Relaxed structures: P63/mmc Re(0001) on Fm-3m PbF2(111)

7 cells of Re(0001) on 3 of PbF2(111), with [5-4-10] along [1-21]; the film is strained by −0.8% and −0.8% in the plane and +0.5% along its normal. The learned potential PET-MAD placed the film on the substrate, for up to three pairs of terminations. DFT then relaxed up to 6 Å on each side of the interface, with the rest of the substrate held and the rest of the film rigid, and the same atoms of each slab alone.

The interface (F36Pb18Re42), relaxed in r2SCAN+rVV10:
96
Lattice="0 7.2183 0 -6.2512 -3.6092 0 0 0 44.8" pbc="T T F"
F -4.169 0.006 6.511
F -0.001 0.006 6.511
F -2.085 3.616 6.511
Pb -4.174 -2.401 7.174
Pb -2.09 1.208 7.174
Pb -0.007 4.817 7.174
F -2.085 -1.197 8.1
F -4.168 2.412 8.1
F -0.001 2.412 8.1
F -4.166 -2.403 9.635
F -6.25 1.206 9.635
F -2.082 1.206 9.635
Pb -2.087 -1.2 10.561
Pb -4.171 2.409 10.561
Pb -0.003 2.409 10.561
F -4.168 0 11.431
F 0 0 11.431
F -2.084 3.609 11.431
F -2.084 -1.203 13.132
F -4.168 2.406 13.132
F 0 2.406 13.132
Pb -4.168 0 13.983
Pb 0 0 13.983
Pb -2.084 3.609 13.983
F -4.168 -2.406 14.833
F -2.084 1.203 14.833
F 0 4.812 14.833
F -4.168 0 16.535
F 0 0 16.535
F -2.084 3.609 16.535
Pb -4.168 -2.406 17.386
Pb -2.084 1.203 17.386
Pb 0 4.812 17.386
F -2.084 -1.203 18.236
F -4.168 2.406 18.236
F 0 2.406 18.236
F -4.168 -2.406 19.938
F -2.084 1.203 19.938
F 0 4.812 19.938
Pb -6.249 -1.204 20.785
Pb -2.084 -1.2 20.765
Pb -4.17 2.406 20.814
F -4.183 -0.002 21.66
F -0.004 0.015 21.653
F -2.066 3.599 21.658
F -2.087 -1.204 23.291
F -4.165 2.442 23.258
F -6.25 -1.203 23.429
Pb -4.136 -0.064 24.227
Pb -0.055 -0.007 24.212
Pb -2.066 3.655 24.201
F -5.885 1.324 24.993
F -2.378 1.454 25
F -4.244 4.457 24.998
Re -5.404 1.363 27.208
Re -2.653 1.877 27.212
Re -4.474 4.004 27.212
Re -3.58 -0.68 27.335
Re -0.902 -0.165 27.334
Re -0.011 2.414 27.333
Re -1.798 4.48 27.333
Re -4.772 -1.725 29.401
Re -2.096 -1.192 29.44
Re -3.886 0.886 29.355
Re -1.219 1.39 29.401
Re -5.65 2.927 29.357
Re -3.001 3.437 29.358
Re -0.297 3.976 29.399
Re -3.588 -0.674 31.704
Re -0.901 -0.161 31.706
Re -5.37 1.388 31.708
Re -2.692 1.899 31.709
Re -0.011 2.417 31.708
Re -4.473 3.961 31.71
Re -1.799 4.476 31.705
Re -4.771 -1.705 33.881
Re -2.092 -1.19 33.881
Re -3.878 0.873 33.881
Re -1.199 1.388 33.881
Re -5.664 2.935 33.881
Re -2.985 3.451 33.881
Re -0.306 3.966 33.881
Re -3.581 -0.674 36.15
Re -0.901 -0.158 36.15
Re -5.367 1.389 36.15
Re -2.688 1.904 36.15
Re -0.009 2.42 36.15
Re -4.474 3.967 36.15
Re -1.795 4.482 36.15
Re -4.773 -1.705 38.288
Re -2.094 -1.19 38.288
Re -3.88 0.873 38.288
Re -1.201 1.388 38.288
Re -5.666 2.935 38.288
Re -2.987 3.451 38.288
Re -0.308 3.966 38.288

The strained slab of P63/mmc Re(0001) alone (Re42), relaxed in r2SCAN+rVV10:
42
Lattice="0 7.2183 0 -6.2512 -3.6092 0 0 0 25.6" pbc="T T F"
Re -3.584 -0.679 7.32
Re -0.905 -0.164 7.32
Re -5.37 1.383 7.32
Re -2.691 1.899 7.32
Re -0.012 2.414 7.32
Re -4.477 3.961 7.32
Re -1.798 4.477 7.32
Re -4.776 -1.708 9.421
Re -2.097 -1.192 9.421
Re -3.883 0.871 9.421
Re -1.204 1.386 9.421
Re -5.669 2.933 9.421
Re -2.99 3.448 9.421
Re -0.311 3.964 9.421
Re -3.585 -0.679 11.741
Re -0.906 -0.164 11.741
Re -5.371 1.383 11.741
Re -2.692 1.899 11.741
Re -0.013 2.414 11.741
Re -4.478 3.961 11.741
Re -1.799 4.477 11.741
Re -4.773 -1.706 13.914
Re -2.094 -1.19 13.914
Re -3.88 0.872 13.914
Re -1.201 1.388 13.914
Re -5.666 2.934 13.914
Re -2.987 3.45 13.914
Re -0.308 3.966 13.914
Re -3.582 -0.675 16.183
Re -0.903 -0.159 16.183
Re -5.368 1.388 16.183
Re -2.689 1.903 16.183
Re -0.01 2.419 16.183
Re -4.475 3.966 16.183
Re -1.796 4.481 16.183
Re -4.775 -1.706 18.321
Re -2.096 -1.19 18.321
Re -3.882 0.872 18.321
Re -1.203 1.388 18.321
Re -5.668 2.934 18.321
Re -2.989 3.45 18.321
Re -0.31 3.966 18.321
